Relaxed structures: Pmmn Cu3Al(001) on P63mc AlN(11-20)

4 cells of Cu3Al(001) on 3 of AlN(11-20), with [010] along [0001]; the film is strained by −2.4% and −3.5% in the plane and +2.7% along its normal. The learned potential PET-MAD placed the film on the substrate, for up to three pairs of terminations. DFT then relaxed up to 6 Å on each side of the interface, with the rest of the substrate held and the rest of the film rigid, and the same atoms of each slab alone.

The interface (96 Al, 72 Cu and 72 N atoms), relaxed in r2SCAN+rVV10:
240
Lattice="4.9718 0 0 0 16.1163 0 0 0 44.8" pbc="T T F"
N 3.107 0.896 6.897
N 0.623 4.478 6.898
N 3.107 6.269 6.897
N 0.623 9.85 6.898
N 3.107 11.641 6.897
N 0.623 15.223 6.898
Al 4.869 0.734 7.069
Al 2.385 4.64 7.066
Al 4.869 6.106 7.069
Al 2.385 10.012 7.066
Al 4.869 11.478 7.069
Al 2.385 15.384 7.066
N 0.591 1.79 8.418
Al 2.488 1.804 8.381
Al 0.001 3.568 8.38
N 3.077 3.582 8.416
N 0.591 7.162 8.418
Al 2.488 7.176 8.381
Al 0.001 8.94 8.38
N 3.077 8.954 8.416
N 0.591 12.534 8.418
Al 2.488 12.548 8.381
Al 0.001 14.312 8.38
N 3.077 14.327 8.416
N 3.063 0.905 9.973
Al 4.963 0.891 9.992
N 0.577 4.468 9.973
Al 2.478 4.482 9.992
N 3.063 6.277 9.973
Al 4.963 6.263 9.992
N 0.577 9.84 9.973
Al 2.478 9.854 9.992
N 3.063 11.649 9.973
Al 4.963 11.635 9.992
N 0.577 15.212 9.973
Al 2.478 15.226 9.992
N 0.582 1.79 11.526
Al 2.478 1.794 11.528
N 3.068 3.582 11.525
Al 4.963 3.579 11.527
N 0.582 7.162 11.526
Al 2.478 7.166 11.528
N 3.068 8.954 11.525
Al 4.963 8.951 11.527
N 0.582 12.534 11.526
Al 2.478 12.538 11.528
N 3.068 14.326 11.525
Al 4.963 14.323 11.527
N 3.066 0.895 13.074
Al 4.963 0.895 13.074
N 0.58 4.477 13.074
Al 2.478 4.477 13.074
N 3.066 6.267 13.074
Al 4.963 6.267 13.074
N 0.58 9.849 13.074
Al 2.478 9.849 13.074
N 3.066 11.64 13.074
Al 4.963 11.64 13.074
N 0.58 15.221 13.074
Al 2.478 15.221 13.074
N 0.58 1.791 14.625
Al 2.478 1.791 14.625
N 3.066 3.581 14.625
Al 4.963 3.581 14.625
N 0.58 7.163 14.625
Al 2.478 7.163 14.625
N 3.066 8.954 14.625
Al 4.963 8.954 14.625
N 0.58 12.535 14.625
Al 2.478 12.535 14.625
N 3.066 14.326 14.625
Al 4.963 14.326 14.625
N 3.066 0.895 16.176
Al 4.963 0.895 16.176
N 0.58 4.477 16.176
Al 2.478 4.477 16.176
N 3.066 6.267 16.176
Al 4.963 6.267 16.176
N 0.58 9.849 16.176
Al 2.478 9.849 16.176
N 3.066 11.64 16.176
Al 4.963 11.64 16.176
N 0.58 15.221 16.176
Al 2.478 15.221 16.176
N 0.58 1.791 17.727
Al 2.478 1.791 17.727
N 3.066 3.581 17.727
Al 4.963 3.581 17.727
N 0.58 7.163 17.727
Al 2.478 7.163 17.727
N 3.066 8.954 17.727
Al 4.963 8.954 17.727
N 0.58 12.535 17.727
Al 2.478 12.535 17.727
N 3.066 14.326 17.727
Al 4.963 14.326 17.727
N 3.068 0.897 19.278
Al 4.965 0.898 19.278
N 0.586 4.477 19.276
Al 2.482 4.48 19.278
N 3.071 6.27 19.281
Al 4.968 6.268 19.28
N 0.582 9.852 19.275
Al 2.478 9.851 19.278
N 3.064 11.643 19.284
Al 4.961 11.64 19.276
N 0.58 15.223 19.274
Al 2.477 15.222 19.276
N 0.587 1.793 20.822
Al 2.483 1.796 20.827
Al 0.003 3.586 20.832
N 3.077 3.587 20.827
N 0.592 7.166 20.819
Al 2.488 7.171 20.836
Al 4.97 8.95 20.825
N 3.075 8.959 20.821
N 0.573 12.536 20.827
Al 2.472 12.537 20.841
N 3.062 14.327 20.82
Al 4.956 14.326 20.816
Al 0.004 0.905 22.39
N 3.091 0.868 22.377
N 0.611 4.51 22.373
Al 2.498 4.508 22.379
Al 0.013 6.283 22.391
N 3.099 6.283 22.397
Al 2.489 9.85 22.387
N 0.603 9.856 22.37
N 3.056 11.629 22.401
Al 4.941 11.616 22.362
N 0.596 15.241 22.365
Al 2.481 15.211 22.392
Al 2.472 1.831 23.832
N 0.646 1.865 23.819
N 3.147 3.559 23.846
N 3.097 14.237 23.824
Al 4.926 14.29 23.808
Al 0.01 3.589 23.884
N 0.655 7.195 23.863
Al 2.504 7.234 23.921
Al 0.015 8.92 23.885
N 3.144 8.962 23.87
N 0.568 12.531 23.868
Al 2.43 12.521 23.95
Cu 2.175 4.203 25.437
Cu 3.451 10.026 25.621
Al 4.918 12.112 25.627
Cu 0.894 6.261 25.657
Cu 0.899 2.027 25.844
Cu 3.439 14.29 25.85
Cu 1.023 10.044 26.026
Cu 3.437 2.196 26.136
Cu 3.465 6.123 26.073
Cu 0.99 14.28 26.134
Cu 2.458 12.111 26.633
Al 4.666 0.1 26.776
Cu 2.222 0.178 26.751
Al 0.08 4.187 26.813
Cu 2.256 8.091 26.81
Al 4.72 8.155 26.852
Al 2.069 6.011 28.106
Cu 4.628 10.277 28.135
Cu 4.639 2.133 28.244
Al 2.093 2.201 28.179
Al 2.203 10.163 28.184
Cu 4.64 14.113 28.189
Al 2.228 14.191 28.194
Cu 4.613 6.133 28.262
Cu 0.93 0.08 29.04
Cu 3.412 4.133 29
Cu 0.959 12.177 28.975
Cu 3.41 0.117 29.072
Cu 3.409 8.133 29.077
Cu 0.933 8.168 29.068
Cu 3.411 12.179 29.104
Cu 0.917 4.127 29.17
Cu 0.885 2.083 30.509
Cu 3.377 2.134 30.481
Cu 3.366 6.122 30.488
Cu 0.882 6.166 30.505
Cu 0.9 10.191 30.463
Cu 3.394 10.157 30.489
Cu 0.904 14.18 30.455
Cu 3.397 14.208 30.501
Cu 2.144 0.098 31.335
Cu 2.144 4.127 31.335
Cu 2.144 8.156 31.335
Cu 2.144 12.185 31.335
Al 4.63 0.096 31.359
Al 4.63 4.125 31.359
Al 4.63 8.155 31.359
Al 4.63 12.184 31.359
Al 2.145 2.111 32.793
Cu 4.63 2.111 32.815
Al 2.145 6.14 32.793
Cu 4.63 6.14 32.815
Al 2.145 10.169 32.793
Cu 4.63 10.169 32.815
Al 2.145 14.198 32.793
Cu 4.63 14.198 32.815
Cu 0.906 0.096 33.605
Cu 3.384 0.096 33.605
Cu 0.906 4.125 33.605
Cu 3.384 4.125 33.605
Cu 0.906 8.154 33.605
Cu 3.384 8.154 33.605
Cu 0.906 12.183 33.605
Cu 3.384 12.183 33.605
Cu 0.912 2.11 35.07
Cu 3.387 2.111 35.069
Cu 0.912 6.139 35.07
Cu 3.387 6.14 35.069
Cu 0.912 10.168 35.07
Cu 3.387 10.169 35.069
Cu 0.912 14.197 35.07
Cu 3.387 14.198 35.069
Cu 2.147 0.095 35.83
Al 4.631 0.096 35.848
Cu 2.147 4.124 35.83
Al 4.631 4.125 35.848
Cu 2.147 8.153 35.83
Al 4.631 8.154 35.848
Cu 2.147 12.182 35.83
Al 4.631 12.183 35.848
Al 2.157 2.109 37.434
Cu 4.643 2.108 37.368
Al 2.157 6.138 37.434
Cu 4.643 6.137 37.368
Al 2.157 10.167 37.434
Cu 4.643 10.166 37.368
Al 2.157 14.196 37.434
Cu 4.643 14.195 37.368
Cu 0.903 0.093 38.064
Cu 3.408 0.093 38.069
Cu 0.903 4.122 38.064
Cu 3.408 4.122 38.069
Cu 0.903 8.151 38.064
Cu 3.408 8.151 38.069
Cu 0.903 12.18 38.064
Cu 3.408 12.18 38.069

The strained slab of Pmmn Cu3Al(001) alone (24 Al and 72 Cu atoms), relaxed in r2SCAN+rVV10:
96
Lattice="4.9718 0 0 0 16.1163 0 0 0 25.6" pbc="T T F"
Cu 0.944 2.123 6.739
Cu 3.412 2.123 6.739
Cu 0.944 6.152 6.739
Cu 3.412 6.152 6.739
Cu 0.944 10.181 6.739
Cu 3.412 10.181 6.739
Cu 0.944 14.21 6.739
Cu 3.412 14.21 6.739
Cu 2.179 0.109 7.436
Al 4.665 0.109 7.409
Cu 2.179 4.138 7.436
Al 4.665 4.138 7.409
Cu 2.179 8.167 7.436
Al 4.665 8.167 7.409
Cu 2.179 12.196 7.436
Al 4.665 12.196 7.409
Al 2.175 2.123 8.952
Cu 4.661 2.123 9.008
Al 2.175 6.152 8.952
Cu 4.661 6.152 9.008
Al 2.175 10.181 8.952
Cu 4.661 10.181 9.008
Al 2.175 14.211 8.952
Cu 4.661 14.211 9.008
Cu 0.932 0.109 9.784
Cu 3.419 0.109 9.784
Cu 0.932 4.138 9.784
Cu 3.419 4.138 9.784
Cu 0.932 8.167 9.784
Cu 3.419 8.167 9.784
Cu 0.932 12.196 9.784
Cu 3.419 12.196 9.784
Cu 0.929 2.124 11.239
Cu 3.419 2.124 11.238
Cu 0.929 6.153 11.239
Cu 3.419 6.153 11.238
Cu 0.929 10.182 11.239
Cu 3.419 10.182 11.238
Cu 0.929 14.211 11.239
Cu 3.419 14.211 11.238
Cu 2.174 0.11 12.058
Al 4.66 0.109 12.082
Cu 2.174 4.139 12.058
Al 4.66 4.138 12.082
Cu 2.174 8.168 12.058
Al 4.66 8.167 12.082
Cu 2.174 12.197 12.058
Al 4.66 12.196 12.082
Al 2.175 2.123 13.516
Cu 4.66 2.123 13.539
Al 2.175 6.152 13.516
Cu 4.66 6.152 13.539
Al 2.175 10.181 13.516
Cu 4.66 10.181 13.539
Al 2.175 14.21 13.516
Cu 4.66 14.21 13.539
Cu 0.936 0.108 14.329
Cu 3.414 0.108 14.329
Cu 0.936 4.137 14.329
Cu 3.414 4.137 14.329
Cu 0.936 8.166 14.329
Cu 3.414 8.166 14.329
Cu 0.936 12.195 14.329
Cu 3.414 12.196 14.329
Cu 0.942 2.122 15.794
Cu 3.418 2.123 15.793
Cu 0.942 6.151 15.794
Cu 3.418 6.152 15.793
Cu 0.942 10.181 15.794
Cu 3.418 10.181 15.793
Cu 0.942 14.21 15.794
Cu 3.418 14.21 15.793
Cu 2.177 0.107 16.554
Al 4.661 0.108 16.572
Cu 2.177 4.136 16.554
Al 4.661 4.137 16.572
Cu 2.177 8.165 16.554
Al 4.661 8.166 16.572
Cu 2.177 12.194 16.554
Al 4.661 12.195 16.572
Cu 4.673 2.12 18.092
Cu 4.673 6.149 18.092
Cu 4.673 10.179 18.092
Cu 4.673 14.208 18.092
Al 2.187 2.121 18.157
Al 2.187 6.15 18.157
Al 2.187 10.179 18.157
Al 2.187 14.208 18.157
Cu 0.934 0.105 18.788
Cu 3.438 0.105 18.793
Cu 0.934 4.135 18.788
Cu 3.438 4.134 18.793
Cu 0.934 8.164 18.788
Cu 3.438 8.163 18.793
Cu 0.934 12.193 18.788
Cu 3.438 12.193 18.793

The interface (96 Al, 72 Cu and 72 N atoms), relaxed in r2SCAN+rVV10:
240
Lattice="4.9718 0 0 0 16.1163 0 0 0 44.8" pbc="T T F"
N 3.107 0.896 6.879
N 0.623 4.478 6.88
N 3.107 6.269 6.879
N 0.623 9.85 6.88
N 3.107 11.641 6.879
N 0.623 15.223 6.88
Al 2.385 4.64 7.047
Al 2.385 10.012 7.047
Al 2.385 15.384 7.047
Al 4.869 0.734 7.05
Al 4.869 6.106 7.05
Al 4.869 11.478 7.05
N 0.591 1.79 8.4
Al 2.488 1.804 8.362
Al 0.001 3.568 8.361
N 3.077 3.582 8.398
N 0.591 7.162 8.4
Al 2.488 7.176 8.362
Al 0.001 8.94 8.361
N 3.077 8.954 8.398
N 0.591 12.534 8.4
Al 2.488 12.548 8.362
Al 0.001 14.312 8.361
N 3.077 14.327 8.398
N 3.063 0.905 9.955
Al 4.963 0.891 9.974
N 0.577 4.468 9.955
Al 2.478 4.482 9.973
N 3.063 6.277 9.955
Al 4.963 6.263 9.974
N 0.577 9.84 9.955
Al 2.478 9.854 9.973
N 3.063 11.649 9.955
Al 4.963 11.635 9.974
N 0.577 15.212 9.955
Al 2.478 15.226 9.973
N 0.582 1.79 11.508
Al 2.478 1.794 11.51
N 3.068 3.582 11.507
Al 4.963 3.579 11.509
N 0.582 7.162 11.508
Al 2.478 7.166 11.51
N 3.068 8.954 11.507
Al 4.963 8.951 11.509
N 0.582 12.534 11.508
Al 2.478 12.538 11.51
N 3.068 14.326 11.507
Al 4.963 14.323 11.509
N 3.066 0.895 13.056
Al 4.963 0.895 13.056
N 0.58 4.477 13.056
Al 2.478 4.477 13.056
N 3.066 6.267 13.056
Al 4.963 6.267 13.056
N 0.58 9.849 13.056
Al 2.478 9.849 13.056
N 3.066 11.64 13.056
Al 4.963 11.64 13.056
N 0.58 15.221 13.056
Al 2.478 15.221 13.056
N 0.58 1.791 14.607
Al 2.478 1.791 14.607
N 3.066 3.581 14.607
Al 4.963 3.581 14.607
N 0.58 7.163 14.607
Al 2.478 7.163 14.607
N 3.066 8.954 14.607
Al 4.963 8.954 14.607
N 0.58 12.535 14.607
Al 2.478 12.535 14.607
N 3.066 14.326 14.607
Al 4.963 14.326 14.607
N 3.066 0.895 16.158
Al 4.963 0.895 16.158
N 0.58 4.477 16.158
Al 2.478 4.477 16.158
N 3.066 6.267 16.158
Al 4.963 6.267 16.158
N 0.58 9.849 16.158
Al 2.478 9.849 16.158
N 3.066 11.64 16.158
Al 4.963 11.64 16.158
N 0.58 15.221 16.158
Al 2.478 15.221 16.158
N 0.58 1.791 17.708
Al 2.478 1.791 17.708
N 3.066 3.581 17.708
Al 4.963 3.581 17.708
N 0.58 7.163 17.708
Al 2.478 7.163 17.708
N 3.066 8.954 17.708
Al 4.963 8.954 17.708
N 0.58 12.535 17.708
Al 2.478 12.535 17.708
N 3.066 14.326 17.708
Al 4.963 14.326 17.708
N 0.577 9.856 19.25
Al 2.471 9.852 19.248
N 3.062 11.64 19.248
Al 4.955 11.643 19.247
N 3.061 0.908 19.273
Al 4.962 0.907 19.281
N 0.576 4.464 19.267
Al 2.475 4.468 19.27
N 3.064 6.258 19.257
Al 4.96 6.257 19.253
N 0.575 15.232 19.263
Al 2.473 15.231 19.259
Al 2.472 1.793 20.835
N 3.054 3.591 20.835
Al 4.954 3.586 20.834
N 0.58 7.164 20.783
Al 2.473 7.164 20.802
N 3.061 8.946 20.776
Al 4.952 8.94 20.785
N 0.57 12.547 20.785
Al 2.465 12.548 20.79
N 3.054 14.335 20.798
Al 4.949 14.338 20.811
N 0.568 1.783 20.861
Al 4.961 6.311 22.349
N 0.581 9.825 22.326
Al 2.463 9.861 22.317
N 3.063 11.623 22.304
Al 4.938 11.583 22.286
N 3.064 0.845 22.39
N 0.581 4.546 22.358
Al 2.466 4.508 22.415
N 3.076 6.3 22.38
N 0.573 15.209 22.406
Al 2.464 15.18 22.388
Al 4.957 0.901 22.459
Al 2.44 1.83 23.812
N 0.629 7.224 23.835
N 3.09 9.05 23.839
N 0.587 12.373 23.834
Al 4.91 14.129 23.814
N 3.08 14.182 23.802
N 0.601 1.944 23.914
N 3.083 3.528 23.85
Al 4.881 3.695 23.857
Al 2.502 7.307 23.87
Al 4.923 8.957 23.889
Al 2.462 12.463 23.886
Al 0.555 11.214 25.418
Cu 3.025 10.46 25.475
Al 0.639 6.62 25.636
Cu 3.299 14.761 25.717
Al 0.715 2.287 25.834
Cu 3.196 2.685 25.952
Cu 3.155 6.621 26.131
Al 0.842 14.77 26.208
Cu 4.558 4.581 26.523
Cu 4.484 8.781 26.631
Cu 1.924 4.631 26.71
Cu 1.903 8.635 26.746
Cu 2.096 12.595 26.705
Cu 2.09 0.619 26.78
Cu 4.432 0.551 26.859
Cu 4.465 12.792 26.86
Cu 4.552 2.647 28.142
Cu 4.597 6.668 28.084
Cu 2.092 10.646 28.12
Cu 4.576 10.707 28.091
Cu 2.062 2.648 28.195
Cu 2.177 14.688 28.198
Cu 2.047 6.652 28.278
Cu 4.571 14.724 28.344
Al 3.331 4.664 28.943
Cu 0.843 0.614 29.006
Cu 0.815 4.646 29.024
Cu 0.805 8.691 29.017
Al 3.321 8.672 28.979
Cu 0.865 12.694 28.982
Al 3.305 0.642 29.125
Al 3.319 12.663 29.103
Al 0.817 2.628 30.47
Cu 3.309 2.672 30.494
Al 0.811 6.662 30.484
Cu 3.318 6.659 30.483
Al 0.824 10.697 30.457
Cu 3.311 10.66 30.501
Al 0.853 14.716 30.506
Cu 3.319 14.714 30.531
Cu 2.069 0.617 31.32
Cu 4.561 0.619 31.321
Cu 2.069 4.646 31.32
Cu 4.561 4.648 31.321
Cu 2.069 8.675 31.32
Cu 4.561 8.677 31.321
Cu 2.069 12.704 31.32
Cu 4.561 12.706 31.321
Cu 2.076 2.634 32.761
Cu 4.555 2.631 32.761
Cu 2.076 6.663 32.761
Cu 4.555 6.66 32.761
Cu 2.076 10.693 32.761
Cu 4.555 10.69 32.761
Cu 2.076 14.722 32.761
Cu 4.555 14.719 32.761
Cu 0.829 0.618 33.56
Al 3.313 0.619 33.559
Cu 0.829 4.647 33.56
Al 3.313 4.648 33.559
Cu 0.829 8.676 33.56
Al 3.313 8.677 33.559
Cu 0.829 12.705 33.56
Al 3.313 12.706 33.559
Al 0.834 2.632 35.014
Cu 3.32 2.631 35.04
Al 0.834 6.661 35.014
Cu 3.32 6.661 35.04
Al 0.834 10.69 35.014
Cu 3.32 10.69 35.04
Al 0.834 14.719 35.014
Cu 3.32 14.719 35.04
Cu 2.076 0.617 35.816
Cu 4.564 0.616 35.815
Cu 2.076 4.646 35.816
Cu 4.564 4.646 35.815
Cu 2.076 8.675 35.816
Cu 4.564 8.675 35.815
Cu 2.076 12.704 35.816
Cu 4.564 12.704 35.815
Cu 2.079 2.631 37.318
Cu 4.577 2.631 37.322
Cu 2.079 6.66 37.318
Cu 4.577 6.66 37.322
Cu 2.079 10.69 37.318
Cu 4.577 10.689 37.322
Cu 2.079 14.719 37.318
Cu 4.577 14.718 37.322
Cu 0.84 0.617 38.033
Cu 0.84 4.646 38.033
Cu 0.84 8.675 38.033
Cu 0.84 12.704 38.033
Al 3.324 0.618 38.069
Al 3.324 4.647 38.069
Al 3.324 8.676 38.069
Al 3.324 12.705 38.069

The strained slab of Pmmn Cu3Al(001) alone (24 Al and 72 Cu atoms), relaxed in r2SCAN+rVV10:
96
Lattice="4.9718 0 0 0 16.1163 0 0 0 25.6" pbc="T T F"
Al 0.758 2.662 6.73
Al 0.758 6.691 6.73
Al 0.758 10.72 6.73
Al 0.758 14.749 6.729
Cu 3.244 2.661 6.764
Cu 3.244 6.691 6.764
Cu 3.244 10.719 6.764
Cu 3.245 14.748 6.764
Cu 2.007 0.647 7.471
Cu 4.484 0.647 7.471
Cu 2.007 4.676 7.471
Cu 4.484 4.676 7.472
Cu 2.006 8.705 7.471
Cu 4.484 8.705 7.472
Cu 2.007 12.734 7.471
Cu 4.484 12.734 7.472
Cu 2.002 2.662 8.988
Cu 4.48 2.662 8.988
Cu 2.002 6.691 8.988
Cu 4.48 6.691 8.988
Cu 2.002 10.72 8.988
Cu 4.48 10.72 8.988
Cu 2.002 14.749 8.988
Cu 4.48 14.749 8.988
Cu 0.757 0.647 9.756
Al 3.243 0.647 9.811
Cu 0.757 4.676 9.757
Al 3.243 4.676 9.811
Cu 0.757 8.705 9.757
Al 3.243 8.705 9.811
Cu 0.757 12.735 9.757
Al 3.243 12.735 9.812
Al 0.751 2.662 11.255
Cu 3.237 2.662 11.271
Al 0.751 6.691 11.255
Cu 3.237 6.691 11.271
Al 0.751 10.72 11.255
Cu 3.237 10.72 11.271
Al 0.751 14.749 11.255
Cu 3.237 14.749 11.271
Cu 1.991 0.647 12.082
Cu 4.483 0.649 12.083
Cu 1.991 4.676 12.082
Cu 4.483 4.678 12.083
Cu 1.991 8.705 12.082
Cu 4.483 8.707 12.083
Cu 1.991 12.734 12.082
Cu 4.483 12.736 12.083
Cu 1.998 2.664 13.523
Cu 4.478 2.661 13.523
Cu 1.998 6.693 13.523
Cu 4.478 6.69 13.523
Cu 1.998 10.722 13.523
Cu 4.478 10.719 13.523
Cu 4.478 14.749 13.523
Cu 1.998 14.751 13.523
Cu 0.751 0.648 14.322
Al 3.235 0.648 14.322
Cu 0.751 4.677 14.322
Al 3.235 4.678 14.322
Cu 0.751 8.706 14.322
Al 3.235 8.707 14.322
Cu 0.751 12.735 14.322
Al 3.235 12.736 14.322
Al 0.756 2.662 15.777
Cu 3.243 2.661 15.802
Al 0.756 6.691 15.777
Cu 3.243 6.69 15.802
Al 0.756 10.72 15.777
Cu 3.243 10.719 15.802
Al 0.756 14.749 15.777
Cu 3.243 14.749 15.802
Cu 1.998 0.647 16.578
Cu 4.487 0.646 16.578
Cu 1.998 4.676 16.578
Cu 4.487 4.675 16.578
Cu 1.998 8.705 16.578
Cu 4.487 8.704 16.578
Cu 1.998 12.734 16.578
Cu 4.487 12.733 16.578
Cu 2.001 2.661 18.081
Cu 4.499 2.66 18.084
Cu 2.001 6.69 18.081
Cu 4.499 6.69 18.084
Cu 2.001 10.719 18.081
Cu 4.499 10.719 18.084
Cu 2.001 14.748 18.081
Cu 4.499 14.748 18.084
Cu 0.762 0.646 18.795
Al 3.246 0.648 18.832
Cu 0.762 4.675 18.795
Al 3.246 4.677 18.832
Cu 0.762 8.704 18.795
Al 3.246 8.706 18.832
Cu 0.762 12.733 18.795
Al 3.246 12.735 18.832
